Relaxed crystal structures

ZnMn2S4 (Fd-3m), relaxed in r2SCAN:
{"group": "Fd-3m", "origin": 2, "cell": {"a": 10.112}, "sites": [["Zn", "8a", 0.125, 0.125, 0.125], ["Mn", "16d", 0.5, 0.5, 0.5], ["S", "32e", 0.2579, 0.2579, 0.2579]]}

Mn2SiN4 (Fd-3m), relaxed in r2SCAN:
{"group": "Fd-3m", "origin": 2, "cell": {"a": 7.965}, "sites": [["Si", "8a", 0.125, 0.125, 0.125], ["Mn", "16d", 0.5, 0.5, 0.5], ["N", "32e", 0.2526, 0.2526, 0.2526]]}

Mn2SnN4 (Fd-3m), relaxed in r2SCAN:
{"group": "Fd-3m", "origin": 2, "cell": {"a": 8.423}, "sites": [["Sn", "8a", 0.125, 0.125, 0.125], ["Mn", "16d", 0.5, 0.5, 0.5], ["N", "32e", 0.2649, 0.2649, 0.2649]]}

Mn2VN4 (Fd-3m), relaxed in r2SCAN:
{"group": "Fd-3m", "origin": 2, "cell": {"a": 8.188}, "sites": [["V", "8a", 0.125, 0.125, 0.125], ["Mn", "16d", 0.5, 0.5, 0.5], ["N", "32e", 0.2563, 0.2563, 0.2563]]}

Mn2MoN4 (Fd-3m), relaxed in r2SCAN:
{"group": "Fd-3m", "origin": 2, "cell": {"a": 8.392}, "sites": [["Mo", "8a", 0.125, 0.125, 0.125], ["Mn", "16d", 0.5, 0.5, 0.5], ["N", "32e", 0.256, 0.256, 0.256]]}

Mn2PN4 (Fd-3m), relaxed in r2SCAN:
{"group": "Fd-3m", "origin": 2, "cell": {"a": 7.852}, "sites": [["P", "8a", 0.125, 0.125, 0.125], ["Mn", "16d", 0.5, 0.5, 0.5], ["N", "32e", 0.248, 0.248, 0.248]]}

Mn2GaS4 (Fd-3m), relaxed in r2SCAN:
{"group": "Fd-3m", "origin": 2, "cell": {"a": 10.213}, "sites": [["Ga", "8a", 0.125, 0.125, 0.125], ["Mn", "16d", 0.5, 0.5, 0.5], ["S", "32e", 0.2554, 0.2554, 0.2554]]}

Mn2TaN4 (Fd-3m), relaxed in r2SCAN:
{"group": "Fd-3m", "origin": 2, "cell": {"a": 8.418}, "sites": [["Ta", "8a", 0.125, 0.125, 0.125], ["Mn", "16d", 0.5, 0.5, 0.5], ["N", "32e", 0.2589, 0.2589, 0.2589]]}

Mn2WN4 (Fd-3m), relaxed in r2SCAN:
{"group": "Fd-3m", "origin": 2, "cell": {"a": 8.429}, "sites": [["W", "8a", 0.125, 0.125, 0.125], ["Mn", "16d", 0.5, 0.5, 0.5], ["N", "32e", 0.2548, 0.2548, 0.2548]]}

CuMn2S4 (Fd-3m), relaxed in r2SCAN:
{"group": "Fd-3m", "origin": 2, "cell": {"a": 9.894}, "sites": [["Cu", "8a", 0.125, 0.125, 0.125], ["Mn", "16d", 0.5, 0.5, 0.5], ["S", "32e", 0.2568, 0.2568, 0.2568]]}

Mn3N4 (Fd-3m), relaxed in r2SCAN:
{"group": "Fd-3m", "origin": 2, "cell": {"a": 8.193}, "sites": [["Mn", "8a", 0.125, 0.125, 0.125], ["Mn", "16d", 0.5, 0.5, 0.5], ["N", "32e", 0.2579, 0.2579, 0.2579]]}

LuMn2S4 (Fd-3m), relaxed in r2SCAN:
{"group": "Fd-3m", "origin": 2, "cell": {"a": 10.635}, "sites": [["Lu", "8a", 0.125, 0.125, 0.125], ["Mn", "16d", 0.5, 0.5, 0.5], ["S", "32e", 0.2626, 0.2626, 0.2626]]}

LiMn2H4 (Fd-3m), relaxed in r2SCAN:
{"group": "Fd-3m", "origin": 2, "cell": {"a": 7.57}, "sites": [["Li", "8a", 0.125, 0.125, 0.125], ["Mn", "16d", 0.5, 0.5, 0.5], ["H", "32e", 0.2669, 0.2669, 0.2669]]}

MgMn2H4 (Fd-3m), relaxed in r2SCAN:
{"group": "Fd-3m", "origin": 2, "cell": {"a": 7.724}, "sites": [["Mg", "8a", 0.125, 0.125, 0.125], ["Mn", "16d", 0.5, 0.5, 0.5], ["H", "32e", 0.2726, 0.2726, 0.2726]]}

Mn2CuH4 (Fd-3m), relaxed in r2SCAN:
{"group": "Fd-3m", "origin": 2, "cell": {"a": 7.465}, "sites": [["Cu", "8a", 0.125, 0.125, 0.125], ["Mn", "16d", 0.5, 0.5, 0.5], ["H", "32e", 0.261, 0.261, 0.261]]}
